Relaxed structures from a DFT study of these cases:
- an O vacancy with added 2 F near the interface of amorphous SiO2 on amorphous InGaZnO4
- an O vacancy near the interface of amorphous SiO2 on amorphous InGaZnO4

They can include metastable forms and reference structures, such as a clean host or a free molecule. Learned potentials proposed many of the starting structures, and made any amorphous part.

A periodic cell (F2Ga20In20O149Si35Zn20, charge +1, net moment 1 μB), relaxed in r2SCAN:
246
Lattice="11 0 0 0 11 0 0 0 26.3236" pbc="T T T"
O 6.873 4.537 0.025
O 7.639 9.963 0.148
Si 9.337 10.089 0.09
O 4.723 10.275 0.161
O 9.765 0.549 0.498
O 6.727 1.889 0.458
O 1.553 7.466 0.534
Zn 8.842 2.147 0.649
O 4.64 3.746 0.621
Zn 0.455 5.783 0.587
Ga 6.301 0.142 0.733
O 2.143 2.493 0.752
O 2.053 10.399 0.828
In 5.415 5.803 0.942
O 9.55 6.018 1.019
O 10.015 9.027 1.147
O 6.641 7.489 1.188
In 8.646 7.583 1.906
Ga 0.934 8.752 1.874
Zn 3.023 3.879 1.971
In 1.894 1.003 2.209
O 9.083 3.242 2.217
O 1.094 4.746 2.206
O 6.098 10.795 2.506
Zn 4.636 9.39 2.643
O 4.335 5.425 2.701
O 2.728 8.467 2.825
Ga 10.725 3.633 2.886
O 10.983 7.504 3.086
O 6.05 2.87 3.191
O 0.743 10.261 3.161
O 3.53 10.939 3.308
O 0.501 2.052 3.386
O 3.19 2.548 3.437
Zn 7.898 2.499 3.5
Zn 3.697 7.014 3.736
O 8.194 8.557 3.698
Ga 5.596 4.539 3.792
O 7.061 5.66 3.934
Zn 0.847 5.941 3.875
Zn 7.432 10.3 3.876
In 5.058 1.22 3.979
Ga 2.278 9.839 4.137
O 5.162 8.254 4.23
O 8.592 0.836 4.258
O 10.4 4.564 4.522
In 10.677 0.621 4.678
In 10.003 8.205 4.792
O 2.447 6.169 4.943
Zn 6.851 7.428 4.868
Ga 2.591 2.233 5.154
O 6.189 10.919 5.288
O 1.793 0.584 5.401
In 8.444 4.977 5.388
O 4.811 4.621 5.455
O 7.335 3.182 5.609
O 2.695 9.028 5.706
O 10.632 9.854 5.793
O 4.304 1.919 5.904
O 8.642 6.998 5.912
Zn 5.041 9.328 5.931
O 0.227 7.04 6.121
O 10.132 1.889 6.327
O 1.912 3.575 6.276
Zn 10.913 3.684 6.323
Ga 3.197 5.005 6.28
In 7.932 1.246 6.354
Ga 1.939 7.537 6.496
Ga 5.672 3.527 6.725
O 6.226 7.939 6.898
In 2.042 10.507 7.234
O 9.479 4.787 7.308
O 3.062 6.414 7.445
O 8.215 10.509 7.448
Ga 10.018 6.666 7.505
Ga 4.563 0.977 7.613
O 6.177 1.85 7.634
O 4.301 10.158 7.559
O 6.613 4.929 7.678
Zn 10.081 9.852 7.655
Ga 7.537 8.837 7.811
O 4.043 3.925 7.883
O 2.815 1.262 8.206
O 1.62 8.654 8.193
Zn 10.4 1.688 8.327
Zn 5.666 6.627 8.347
O 9.23 8.161 8.348
Ga 2.44 3.037 8.411
O 0.37 0.037 8.455
O 8.528 2.216 8.49
Ga 8 4.036 8.572
O 0.604 3.271 8.717
O 0.374 6.197 8.777
Ga 6.865 1.464 9.446
In 2.312 6.969 9.392
O 4.379 7.637 9.504
O 6.861 9.099 9.523
Ga 10.797 4.688 9.619
O 5.115 0.699 9.721
In 4.79 9.614 9.695
Zn 4.882 4.129 9.793
O 6.661 3.304 9.928
O 8.961 4.893 9.926
Zn 1.023 9.639 9.958
O 3.192 3.027 10.203
O 6.285 6.11 10.428
O 3.504 5.561 10.542
In 8.494 9.415 10.736
O 2.904 10.11 10.736
O 10.364 10.298 10.742
O 7.781 0.727 10.926
In 3.206 1.12 10.934
O 1.44 8.009 11.107
Ga 7.949 5.889 11.169
O 9.873 2.534 11.334
O 0.569 4.983 11.271
Ga 4.774 6.714 11.332
Zn 2.4 4.252 11.447
O 9.011 7.327 11.603
Ga 10.624 0.875 11.71
In 7.851 2.804 11.741
O 1.324 1.542 11.912
O 4.754 8.433 12.125
In 0.204 6.879 12.345
O 5.812 2.549 12.367
Zn 10.746 3.788 12.587
O 7.669 4.726 12.563
O 7.537 9.462 12.587
In 2.718 8.92 12.776
O 3.676 1.156 13.022
O 4.521 5.576 13.063
Zn 7.938 0.269 13.212
O 9.924 0.035 13.261
O 2.34 4.102 13.348
O 2.202 6.818 13.421
Si 5.175 1.559 13.518
Zn 8.527 7.985 13.506
Ga 5.762 9.282 13.513
O 6.014 0.169 13.619
O 10.335 5.45 13.619
O 10.409 8.389 13.624
O 1.348 10.181 13.743
O 8.23 2.1 13.867
In 6.045 4.259 13.877
Si 3.057 5.499 13.889
In 1.921 1.972 13.953
O 10.864 2.596 14.098
Si 10.801 9.898 14.081
O 6.86 8.034 14.474
O 4.063 9.455 14.491
O 5.18 2.575 14.762
Si 9.444 2.499 14.893
Si 9.91 5.351 15.169
F 4.71 7.147 15.174
O 9.091 3.995 15.436
O 6.664 5.448 15.359
O 3.206 5.283 15.478
F 9.026 6.657 15.458
Si 6.256 6.951 15.539
O 10.248 10.019 15.604
O 2.234 2.255 15.906
O 9.622 1.512 16.147
O 0.166 5.45 16.148
Si 3.993 9.877 16.085
O 5.357 10.716 16.29
O 2.681 10.75 16.416
Si 9.456 10.978 16.64
O 7.867 10.694 16.673
Si 3.504 5.026 17.047
Si 2.477 1.222 17.1
O 6.37 7.485 17.05
O 4.596 3.856 17.156
O 4.03 8.72 17.209
Si 6.477 0.199 17.337
O 6.362 1.81 17.484
Si 0.596 5.344 17.695
O 2.08 4.703 17.764
O 4.163 6.252 17.883
Si 4.994 7.629 17.92
O 3.788 1.545 18.009
Si 5.033 2.579 18.022
O 1.23 1.223 18.123
O 10.067 10.743 18.104
O 0.619 6.865 18.268
O 10.53 4.461 18.535
O 6.276 10.561 18.812
Si 10.977 0.741 18.996
O 10.016 1.992 19.374
O 5.533 8.101 19.381
O 5.375 3.073 19.528
Si 1.113 7.318 19.73
O 2.564 8.045 19.683
Si 10.293 3.511 19.825
Si 5.709 9.617 19.983
O 0.482 10.985 20.318
O 0.088 8.364 20.426
O 3.093 4 20.459
O 4.202 9.969 20.483
O 1.257 5.987 20.63
O 0.624 3.465 20.733
Si 4.668 3.847 20.738
O 9.068 4.07 20.749
O 5.227 5.361 20.916
Si 3.243 8.766 20.977
Si 1.738 4.537 21.131
Si 0.545 9.689 21.264
O 6.619 9.741 21.307
O 2.045 9.432 21.829
O 4.003 7.625 21.851
O 4.894 3.027 22.111
Si 4.994 6.386 22.143
Si 8.779 3.927 22.332
O 6.46 6.947 22.483
O 10.633 9.933 22.549
O 7.487 3.005 22.594
O 1.921 4.673 22.726
Si 6.619 10.338 22.832
O 5.964 0.817 22.895
O 8.875 8.028 22.891
Si 6.047 2.41 23.049
O 10.121 3.379 23.046
O 8.517 5.379 23.08
O 8.184 10.573 23.201
Si 7.841 6.86 23.269
O 4.38 5.526 23.403
Si 9.363 9.501 23.401
Si 2.918 5.021 23.932
O 5.921 9.357 23.89
O 5.74 2.846 24.582
Si 10.556 3.4 24.61
O 0.727 2.312 24.846
O 2.962 3.663 24.831
O 2.349 6.311 24.754
O 7.576 6.917 24.882
O 9.761 9.494 24.964
O 2.836 9.06 25.102
O 2.986 0.891 25.171
O 10.898 4.894 25.198
O 9.124 3.142 25.371
Si 2.234 2.337 25.457
In 8.706 5.242 25.662
Si 2.751 7.546 25.723
In 6.171 8.434 25.661
Si 3.136 10.442 25.934
Si 5.939 3.197 26.141
O 4.304 7.257 26.208

A periodic cell (F2Ga20In20O149Si35Zn20, charge +2), relaxed in r2SCAN:
246
Lattice="11 0 0 0 11 0 0 0 26.3236" pbc="T T T"
Si 9.323 10.1 0.126
O 7.631 9.973 0.188
O 4.689 10.258 0.222
O 6.716 1.889 0.404
O 1.567 7.452 0.531
O 9.756 0.554 0.566
Zn 8.818 2.152 0.633
O 4.651 3.756 0.581
Zn 0.48 5.768 0.567
Ga 6.276 0.153 0.727
O 2.152 2.494 0.733
O 2.009 10.389 0.811
In 5.434 5.79 0.934
O 9.576 5.977 1.035
O 6.686 7.453 1.171
O 10.014 9.022 1.158
Zn 3.018 3.876 1.95
In 8.675 7.554 1.914
Ga 0.92 8.758 1.854
In 1.843 1.008 2.181
O 9.043 3.229 2.218
O 1.076 4.734 2.204
O 6.068 10.833 2.506
Zn 4.578 9.426 2.568
O 4.308 5.428 2.679
O 2.691 8.48 2.816
Ga 10.688 3.642 2.879
O 10.951 7.507 3.086
O 0.706 10.271 3.15
O 6.012 2.883 3.18
O 3.483 10.951 3.283
O 0.464 2.058 3.379
O 3.153 2.558 3.429
Zn 7.855 2.509 3.51
Zn 3.662 7.021 3.702
O 8.177 8.584 3.677
Ga 5.555 4.548 3.789
O 7.021 5.668 3.922
Zn 0.817 5.937 3.85
Zn 7.384 10.308 3.869
In 5.007 1.234 3.958
Ga 2.239 9.855 4.13
O 5.132 8.272 4.174
O 8.546 0.841 4.276
O 10.354 4.571 4.514
In 10.645 0.617 4.661
Zn 6.817 7.449 4.823
In 9.975 8.21 4.793
O 2.411 6.185 4.925
Ga 2.541 2.242 5.141
O 6.125 10.91 5.264
O 1.762 0.581 5.387
In 8.4 4.999 5.395
O 4.771 4.636 5.455
O 7.3 3.196 5.591
O 2.668 9.023 5.69
O 10.66 9.848 5.785
O 4.256 1.931 5.888
O 8.569 7.032 5.872
Zn 4.968 9.326 5.893
O 0.175 7.029 6.133
O 10.123 1.885 6.329
O 1.862 3.583 6.264
Zn 10.867 3.701 6.318
Ga 3.146 5.002 6.263
In 7.918 1.279 6.367
Ga 1.897 7.533 6.473
Ga 5.631 3.538 6.72
O 6.171 7.932 6.83
In 1.974 10.502 7.225
O 9.442 4.821 7.306
O 2.988 6.397 7.435
O 8.195 10.485 7.362
O 4.247 10.161 7.518
Ga 4.488 0.985 7.589
O 6.122 1.848 7.597
Ga 10.019 6.657 7.553
Zn 10.045 9.837 7.623
O 6.586 4.935 7.674
Ga 7.504 8.818 7.733
O 4.001 3.915 7.892
O 2.735 1.268 8.175
O 1.571 8.651 8.182
Zn 10.354 1.697 8.34
Zn 5.662 6.615 8.325
O 9.192 8.157 8.309
O 8.488 2.254 8.435
Ga 2.392 3.042 8.431
O 0.294 0.024 8.483
Ga 7.959 4.061 8.613
O 0.557 3.271 8.741
O 0.352 6.186 8.83
Ga 6.748 1.512 9.389
In 2.299 6.963 9.389
O 4.372 7.602 9.449
O 6.795 9.099 9.425
O 5.01 0.709 9.668
Ga 10.78 4.681 9.676
In 4.731 9.601 9.656
Zn 4.826 4.116 9.804
O 6.612 3.313 9.941
O 8.95 4.872 9.965
Zn 0.942 9.611 9.951
O 3.124 3.027 10.234
O 6.313 6.114 10.464
O 3.479 5.552 10.567
In 8.361 9.648 10.636
O 7.696 0.705 10.738
O 2.831 10.1 10.673
O 10.328 10.279 10.817
In 3.153 1.102 10.931
O 1.391 7.991 11.087
Ga 7.936 5.811 11.269
Ga 4.784 6.707 11.307
O 9.807 2.437 11.419
O 0.529 4.936 11.354
Zn 2.377 4.255 11.525
O 9.042 7.237 11.667
Ga 10.619 0.819 11.845
In 7.79 2.588 11.829
O 1.301 1.55 11.969
O 4.686 8.451 12.022
O 5.758 2.42 12.346
In 0.164 6.872 12.369
O 7.414 9.411 12.445
Zn 10.602 3.771 12.613
O 7.638 4.561 12.599
In 2.705 8.911 12.727
O 3.64 1.013 13.017
O 4.566 5.652 13.057
O 2.193 6.828 13.378
Zn 8.541 8.129 13.372
Ga 5.777 9.117 13.445
O 9.944 10.939 13.375
Si 5.138 1.43 13.511
O 2.446 4.134 13.457
O 5.988 0.054 13.651
O 10.209 5.459 13.674
Zn 7.954 0.047 13.814
In 5.944 4.165 13.837
O 10.457 8.314 13.765
O 1.393 10.125 13.754
Si 3.119 5.585 13.89
In 1.945 1.977 13.976
O 8.249 1.986 14.025
O 10.869 2.632 14.139
O 6.676 7.481 14.094
Si 10.87 9.83 14.201
O 4.196 9.186 14.536
O 5.089 2.475 14.729
F 8.128 9.395 14.857
Si 9.487 2.449 14.993
Si 9.844 5.308 15.213
O 6.454 5.186 15.502
O 3.457 5.653 15.47
F 8.659 6.527 15.548
Si 6.83 6.696 15.485
O 9.1 3.945 15.556
O 10.51 10.054 15.766
O 2.199 2.16 15.941
Si 4.151 9.771 16.076
O 9.803 1.503 16.246
O 0.024 5.691 16.188
O 5.516 10.602 16.328
O 2.849 10.673 16.368
O 6.522 7.492 16.825
O 8.015 10.817 16.842
Si 9.617 10.971 16.767
O 4.466 3.799 17.046
Si 3.614 5.147 17.012
Si 2.56 1.111 17.097
O 4.149 8.571 17.153
Si 6.563 0.251 17.375
O 6.376 1.863 17.397
O 2.12 4.971 17.625
Si 0.6 5.504 17.695
Si 5.225 7.589 17.839
Si 5.034 2.6 17.946
O 4.468 6.176 17.934
O 3.867 1.483 17.985
O 1.364 1.062 18.169
O 10.171 10.695 18.249
O 0.549 6.989 18.331
O 10.635 4.498 18.511
O 6.346 10.697 18.88
Si 0.092 0.727 19.081
O 5.815 8.142 19.244
O 10.152 2.024 19.334
O 5.388 3.163 19.423
O 2.589 8.034 19.69
Si 10.399 3.539 19.801
Si 1.105 7.388 19.786
Si 5.832 9.625 19.956
O 3.172 4.186 20.414
O 4.297 9.893 20.401
O 0.567 0.081 20.471
O 0.142 8.463 20.511
O 0.729 3.49 20.71
Si 4.735 3.904 20.682
O 9.158 4.085 20.711
O 1.212 6.035 20.657
O 5.399 5.362 20.94
Si 3.32 8.744 20.959
Si 1.793 4.609 21.121
O 6.683 9.716 21.32
Si 0.657 9.752 21.369
O 4.083 7.59 21.808
O 2.177 9.453 21.852
O 4.92 3.01 22.018
Si 5.086 6.378 22.156
Si 8.828 3.952 22.288
O 7.511 3.061 22.535
O 6.517 6.997 22.539
O 1.978 4.699 22.715
O 10.782 9.951 22.687
O 6.038 0.838 22.847
Si 6.701 10.363 22.823
O 8.957 8.063 22.886
Si 6.08 2.434 22.982
O 10.147 3.374 23.025
O 8.587 5.409 23.034
O 8.275 10.609 23.154
Si 7.931 6.888 23.264
O 4.442 5.515 23.401
Si 9.435 9.532 23.422
Si 2.977 5.012 23.926
O 6.009 9.426 23.93
O 5.756 2.871 24.516
Si 10.578 3.388 24.588
O 0.746 2.301 24.827
O 2.994 3.637 24.801
O 2.405 6.283 24.773
O 7.68 6.935 24.881
O 9.745 9.516 25.003
O 2.845 9.045 25.102
O 2.999 0.873 25.172
O 10.916 4.884 25.183
Si 2.253 2.326 25.437
O 9.149 3.128 25.359
In 8.735 5.233 25.656
Si 2.779 7.534 25.73
In 6.234 8.414 25.653
Si 3.121 10.426 25.938
Si 5.942 3.205 26.081
O 4.337 7.272 26.221
O 6.887 4.536 26.304

A periodic cell (F2Ga20In20O149Si35Zn20, charge +2), relaxed in r2SCAN:
246
Lattice="11 0 0 0 11 0 0 0 26.3236" pbc="T T T"
O 6.879 4.53 0.028
O 7.632 9.959 0.145
Si 9.327 10.087 0.087
O 4.704 10.259 0.203
O 9.749 0.544 0.533
O 6.725 1.883 0.459
O 1.552 7.458 0.536
O 4.643 3.744 0.626
Zn 0.454 5.779 0.58
Ga 6.296 0.138 0.731
Zn 8.832 2.148 0.662
O 2.145 2.488 0.756
O 2.029 10.384 0.831
In 5.417 5.799 0.933
O 9.546 6.004 1.021
O 10.01 9.023 1.141
O 6.632 7.492 1.194
In 8.638 7.577 1.897
Ga 0.938 8.757 1.86
Zn 3.029 3.874 1.966
In 1.888 1 2.205
O 9.081 3.228 2.238
O 1.095 4.742 2.204
O 6.104 10.801 2.511
Zn 4.631 9.396 2.605
O 4.341 5.429 2.7
O 2.738 8.467 2.822
Ga 10.73 3.634 2.892
O 10.993 7.507 3.081
O 6.055 2.874 3.195
O 0.743 10.257 3.169
O 3.528 10.941 3.299
O 0.498 2.049 3.389
O 3.192 2.55 3.442
Zn 7.897 2.503 3.532
Zn 3.708 7.016 3.727
O 8.203 8.562 3.694
Ga 5.599 4.545 3.789
O 7.067 5.665 3.94
Zn 0.861 5.945 3.859
Zn 7.429 10.296 3.875
In 5.055 1.222 3.967
Ga 2.286 9.834 4.131
O 5.17 8.266 4.224
O 8.586 0.83 4.282
O 10.406 4.568 4.525
In 10.686 0.615 4.679
In 10.014 8.208 4.783
O 2.453 6.177 4.941
Zn 6.858 7.434 4.862
Ga 2.601 2.235 5.159
O 6.185 10.909 5.282
O 1.801 0.586 5.406
In 8.45 4.985 5.393
O 4.818 4.621 5.454
O 7.351 3.181 5.606
O 2.713 9.032 5.705
O 10.642 9.852 5.798
O 4.316 1.916 5.906
O 8.646 7.011 5.912
Zn 5.03 9.321 5.925
O 0.231 7.048 6.123
O 10.147 1.89 6.332
O 1.923 3.577 6.282
Zn 10.924 3.693 6.32
Ga 3.207 5.008 6.277
In 7.947 1.254 6.374
Ga 1.948 7.536 6.483
Ga 5.678 3.526 6.724
O 6.229 7.94 6.89
In 2.054 10.509 7.234
O 9.489 4.793 7.309
O 3.071 6.42 7.441
Ga 10.027 6.673 7.509
O 8.221 10.508 7.451
Ga 4.577 0.977 7.616
O 6.192 1.851 7.639
O 4.323 10.156 7.554
O 6.623 4.93 7.673
Zn 10.087 9.85 7.654
Ga 7.54 8.836 7.81
O 4.055 3.929 7.883
O 2.827 1.259 8.214
O 1.627 8.664 8.193
Zn 10.413 1.696 8.327
Zn 5.663 6.621 8.338
Ga 2.452 3.04 8.408
O 9.235 8.164 8.354
O 0.373 0.042 8.46
O 8.545 2.22 8.489
Ga 8.007 4.04 8.573
O 0.614 3.272 8.719
O 0.382 6.2 8.778
In 2.318 6.972 9.386
Ga 6.877 1.458 9.456
O 4.386 7.633 9.499
O 6.87 9.093 9.526
Ga 10.8 4.691 9.616
O 5.128 0.692 9.721
In 4.803 9.606 9.711
Zn 4.897 4.136 9.795
O 6.675 3.3 9.926
O 8.965 4.899 9.928
Zn 1.035 9.637 9.954
O 3.206 3.032 10.2
O 6.276 6.092 10.431
O 3.498 5.567 10.538
In 8.51 9.398 10.733
O 2.907 10.111 10.731
O 10.38 10.295 10.735
O 7.803 0.731 10.934
In 3.215 1.122 10.925
O 1.44 8.014 11.102
Ga 7.945 5.886 11.173
O 9.883 2.544 11.339
O 0.57 4.981 11.27
Ga 4.773 6.708 11.34
Zn 2.406 4.251 11.442
O 9.004 7.327 11.609
Ga 10.631 0.879 11.698
In 7.854 2.812 11.746
O 1.329 1.547 11.899
O 4.757 8.439 12.117
In 0.209 6.88 12.345
O 5.814 2.554 12.363
Zn 10.766 3.789 12.593
O 7.671 4.727 12.572
O 7.548 9.464 12.589
In 2.717 8.927 12.778
O 3.68 1.152 13.013
O 4.512 5.572 13.056
O 9.915 0.03 13.237
Zn 7.936 0.268 13.193
O 2.328 4.103 13.342
O 2.2 6.823 13.413
Si 5.176 1.565 13.513
Zn 8.528 7.981 13.522
Ga 5.755 9.284 13.517
O 6.019 0.17 13.605
O 10.351 5.442 13.616
O 10.411 8.392 13.616
O 1.339 10.2 13.733
In 1.927 1.961 13.945
O 8.23 2.083 13.864
In 6.035 4.26 13.883
Si 3.05 5.5 13.887
O 10.862 2.583 14.092
Si 10.794 9.902 14.075
O 6.853 8.042 14.472
O 4.056 9.467 14.484
O 5.171 2.572 14.762
Si 9.442 2.492 14.893
Si 9.907 5.348 15.164
F 4.699 7.155 15.154
O 9.081 3.992 15.413
O 6.655 5.457 15.355
F 9.018 6.658 15.422
O 3.201 5.284 15.473
Si 6.241 6.959 15.536
O 10.229 10.025 15.59
O 2.23 2.264 15.9
O 9.622 1.513 16.149
Si 3.987 9.883 16.084
O 0.148 5.448 16.156
O 5.355 10.715 16.286
O 2.675 10.762 16.404
Si 9.448 10.979 16.643
O 7.861 10.697 16.68
Si 3.495 5.028 17.045
O 6.351 7.496 17.044
Si 2.471 1.228 17.101
O 4.593 3.863 17.15
O 4.013 8.723 17.202
Si 6.469 0.201 17.341
O 6.356 1.813 17.48
Si 0.587 5.34 17.703
O 2.071 4.698 17.756
O 4.151 6.257 17.877
Si 4.979 7.636 17.921
O 3.783 1.556 18.001
Si 5.032 2.589 18.021
O 1.22 1.237 18.112
O 10.073 10.739 18.099
O 0.614 6.86 18.274
O 10.525 4.452 18.539
O 6.259 10.567 18.816
Si 10.975 0.741 18.996
O 10.01 1.986 19.38
O 5.52 8.106 19.378
O 5.37 3.082 19.526
Si 1.103 7.314 19.739
O 2.558 8.036 19.694
Si 10.289 3.505 19.832
Si 5.694 9.62 19.987
O 0.501 10.982 20.307
O 0.079 8.365 20.428
O 3.089 4.012 20.455
O 4.187 9.969 20.486
O 1.238 5.983 20.641
O 0.622 3.456 20.737
Si 4.663 3.855 20.738
O 9.066 4.068 20.757
O 5.227 5.367 20.92
Si 3.234 8.763 20.987
Si 1.732 4.534 21.134
Si 0.54 9.69 21.262
O 6.603 9.739 21.313
O 2.034 9.424 21.84
O 4.003 7.628 21.861
O 4.886 3.032 22.109
Si 4.993 6.388 22.149
Si 8.774 3.922 22.338
O 6.46 6.949 22.494
O 10.614 9.954 22.534
O 7.48 3.005 22.601
O 1.921 4.66 22.731
Si 6.6 10.34 22.835
O 5.949 0.819 22.898
O 8.88 8.028 22.9
Si 6.037 2.412 23.047
O 10.113 3.367 23.055
O 8.517 5.374 23.098
O 8.164 10.568 23.212
Si 7.843 6.861 23.273
O 4.38 5.526 23.409
Si 9.356 9.51 23.396
Si 2.92 5.011 23.933
O 5.894 9.367 23.9
O 5.734 2.847 24.583
Si 10.559 3.386 24.613
O 2.967 3.653 24.835
O 2.344 6.294 24.762
O 0.73 2.301 24.852
O 7.579 6.92 24.889
O 9.767 9.518 24.96
O 2.833 9.05 25.108
O 2.988 0.879 25.187
O 10.893 4.885 25.198
O 9.133 3.129 25.39
Si 2.239 2.329 25.459
In 8.706 5.238 25.647
Si 2.749 7.533 25.722
In 6.165 8.425 25.654
Si 3.126 10.428 25.943
Si 5.939 3.193 26.139
O 4.303 7.25 26.207

A periodic cell (F2Ga20In20O149Si35Zn20), relaxed in r2SCAN:
246
Lattice="11 0 0 0 11 0 0 0 26.3236" pbc="T T T"
Si 9.328 10.09 0.119
O 4.728 10.282 0.127
O 7.635 9.976 0.178
O 6.72 1.892 0.393
O 9.77 0.556 0.487
O 1.561 7.465 0.523
Zn 8.83 2.146 0.632
O 4.646 3.757 0.568
Zn 0.479 5.774 0.587
Ga 6.28 0.158 0.728
O 2.159 2.502 0.726
O 2.056 10.42 0.8
In 5.429 5.792 0.953
O 9.581 5.998 1.034
O 6.702 7.44 1.155
O 10.013 9.028 1.165
In 8.683 7.558 1.943
Ga 0.914 8.739 1.89
Zn 2.998 3.886 1.973
In 1.859 1.011 2.188
O 9.026 3.25 2.192
O 1.066 4.738 2.206
O 6.061 10.812 2.492
Zn 4.596 9.409 2.65
O 4.297 5.414 2.677
O 2.673 8.474 2.821
Ga 10.67 3.639 2.871
O 10.928 7.496 3.092
O 0.709 10.27 3.131
O 5.992 2.869 3.157
O 0.434 2.043 3.332
O 3.488 10.944 3.287
O 3.13 2.548 3.425
Zn 7.846 2.51 3.493
Zn 3.642 7.012 3.719
O 8.166 8.576 3.684
Ga 5.552 4.531 3.792
O 7.016 5.654 3.902
Zn 0.785 5.929 3.901
Zn 7.379 10.306 3.887
In 5.01 1.225 3.978
Ga 2.228 9.865 4.142
O 8.542 0.843 4.247
O 5.117 8.24 4.183
O 10.338 4.563 4.502
In 10.631 0.624 4.656
Zn 6.804 7.43 4.837
In 9.956 8.207 4.814
O 2.405 6.164 4.922
Ga 2.538 2.239 5.152
O 6.102 10.899 5.261
O 1.758 0.576 5.365
In 8.385 4.987 5.398
O 4.761 4.628 5.451
O 7.279 3.19 5.564
O 2.659 9.018 5.687
O 10.668 9.846 5.772
O 4.249 1.936 5.885
O 8.574 7.008 5.873
Zn 4.971 9.32 5.913
O 0.183 7.01 6.116
O 1.849 3.589 6.245
O 10.121 1.886 6.302
Zn 10.857 3.687 6.328
Ga 3.138 5 6.269
In 7.931 1.288 6.359
Ga 1.889 7.546 6.503
Ga 5.618 3.533 6.723
O 6.165 7.925 6.847
In 1.955 10.503 7.226
O 9.442 4.807 7.295
O 8.196 10.465 7.307
O 2.989 6.395 7.438
Ga 10.009 6.646 7.534
O 4.215 10.159 7.533
Ga 4.475 0.98 7.602
O 6.11 1.843 7.579
O 6.589 4.935 7.647
Zn 10.043 9.838 7.627
Ga 7.502 8.815 7.737
O 3.988 3.916 7.892
O 2.717 1.284 8.139
O 1.569 8.632 8.169
Zn 10.348 1.685 8.343
Zn 5.67 6.615 8.336
O 9.191 8.147 8.287
O 8.469 2.246 8.402
Ga 2.383 3.042 8.446
O 0.297 0.015 8.463
Ga 7.95 4.048 8.603
O 0.549 3.272 8.734
O 0.349 6.178 8.814
Ga 6.744 1.522 9.372
In 2.293 6.966 9.397
O 6.791 9.128 9.42
O 4.369 7.607 9.457
O 4.987 0.73 9.652
Ga 10.774 4.681 9.674
In 4.723 9.612 9.654
Zn 4.814 4.108 9.821
O 6.596 3.327 9.915
O 8.945 4.853 9.948
Zn 0.933 9.632 9.971
O 3.109 3.025 10.241
O 6.323 6.126 10.458
O 3.487 5.548 10.575
O 7.67 0.723 10.718
In 8.333 9.702 10.664
O 2.836 10.111 10.69
O 10.308 10.289 10.837
In 3.161 1.11 10.972
O 1.401 7.982 11.091
Ga 7.948 5.799 11.265
Ga 4.793 6.715 11.303
O 9.785 2.437 11.43
O 0.528 4.935 11.351
Zn 2.369 4.261 11.535
O 9.065 7.193 11.662
In 7.758 2.565 11.827
Ga 10.605 0.823 11.852
O 1.292 1.558 11.982
O 4.689 8.455 12.027
O 5.721 2.444 12.332
In 0.137 6.88 12.348
O 7.425 9.419 12.463
Zn 10.571 3.772 12.603
O 7.634 4.549 12.593
In 2.701 8.898 12.719
O 3.626 1.049 13.053
O 4.573 5.667 13.068
O 2.189 6.83 13.39
Zn 8.537 8.108 13.38
Ga 5.8 9.152 13.427
O 9.979 10.976 13.421
Si 5.137 1.468 13.53
O 2.457 4.144 13.468
O 5.973 0.084 13.639
O 10.206 5.455 13.683
Zn 7.954 0.028 13.788
In 5.941 4.155 13.841
O 10.459 8.324 13.756
O 1.416 10.11 13.775
Si 3.125 5.597 13.89
In 1.932 1.997 13.992
O 8.245 1.984 14.025
O 6.68 7.488 14.107
O 10.87 2.662 14.156
Si 10.883 9.83 14.202
O 4.223 9.188 14.541
O 5.105 2.482 14.768
F 8.113 9.43 14.896
Si 9.484 2.436 14.986
Si 9.84 5.288 15.213
O 6.452 5.192 15.511
O 3.455 5.667 15.478
Si 6.837 6.699 15.486
O 9.099 3.93 15.579
F 8.666 6.514 15.572
O 10.531 10.021 15.782
O 2.16 2.172 15.965
Si 4.178 9.789 16.065
O 9.799 1.478 16.237
O 0.027 5.674 16.189
O 5.545 10.611 16.338
O 2.877 10.691 16.364
O 6.536 7.487 16.838
Si 9.635 10.947 16.766
O 8.043 10.794 16.941
Si 3.623 5.164 17.013
Si 2.578 1.127 17.091
O 4.483 3.825 17.064
O 4.165 8.597 17.158
Si 6.582 0.26 17.388
O 6.413 1.876 17.402
O 2.131 4.981 17.64
Si 0.606 5.498 17.687
Si 5.234 7.605 17.833
Si 5.061 2.608 17.928
O 4.462 6.201 17.945
O 3.898 1.494 17.968
O 1.427 1.052 18.219
O 10.229 10.679 18.243
O 0.541 6.985 18.325
O 10.648 4.494 18.517
O 6.313 10.732 18.9
Si 0.129 0.714 19.082
O 5.817 8.157 19.247
O 10.181 2.01 19.331
O 5.407 3.155 19.42
O 2.583 8.051 19.677
Si 10.412 3.526 19.796
Si 1.107 7.388 19.773
Si 5.828 9.638 19.959
O 3.18 4.164 20.417
O 4.297 9.892 20.43
O 0.564 0.072 20.492
O 0.14 8.451 20.514
O 1.236 6.035 20.64
O 0.735 3.491 20.718
Si 4.746 3.885 20.676
O 9.162 4.06 20.7
O 5.402 5.347 20.936
Si 3.317 8.735 20.957
Si 1.805 4.608 21.117
O 6.697 9.725 21.313
Si 0.655 9.737 21.376
O 4.072 7.566 21.791
O 2.175 9.431 21.86
O 4.933 2.992 22.012
Si 5.087 6.367 22.146
Si 8.832 3.945 22.28
O 7.521 3.044 22.528
O 6.515 6.995 22.513
O 1.985 4.719 22.708
O 10.789 9.925 22.701
Si 6.715 10.353 22.822
O 6.049 0.828 22.864
O 8.949 8.053 22.864
Si 6.089 2.426 22.988
O 10.154 3.385 23.022
O 8.579 5.408 22.992
O 8.29 10.603 23.151
Si 7.923 6.88 23.251
O 4.449 5.511 23.396
Si 9.435 9.509 23.426
Si 2.977 5.028 23.927
O 6.035 9.389 23.906
O 5.763 2.878 24.512
Si 10.575 3.41 24.591
O 0.746 2.321 24.822
O 2.99 3.653 24.793
O 2.414 6.309 24.757
O 7.672 6.922 24.863
O 9.732 9.461 25.004
O 2.999 0.894 25.137
O 2.848 9.059 25.091
O 10.918 4.903 25.18
Si 2.253 2.339 25.435
O 9.144 3.146 25.351
In 8.73 5.241 25.682
Si 2.779 7.553 25.733
In 6.23 8.426 25.666
Si 3.143 10.45 25.916
Si 5.942 3.209 26.084
O 4.333 7.279 26.227
O 6.879 4.544 26.301
